Relaxed surfaces of Sb4Te3As2 (P-3m1)

Miller indices refer to the conventional cell with roughly a = 4.2 Å, c = 17.1 Å. A slab's termination, or an adsorbate's site, needn't be the most stable one. Unless it was free, the lattice is the bulk crystal's, which may come from another functional.

A (0001) slab (2 As, 4 Sb and 3 Te atoms), relaxed in r2SCAN+D4 with the first 3 atoms held:
9
Lattice="4.189 0 0 -2.0945 3.6278 0 0 0 28.3735" pbc="T T F"
Sb 2.094 1.209 12.155
Te 0 0 14.187
Sb 0 2.419 16.219
Te 2.094 1.209 7.146
Sb 0 0 8.873
As 0 2.419 10.657
As 2.094 1.209 17.716
Sb 0 0 19.5
Te 0 2.419 21.227
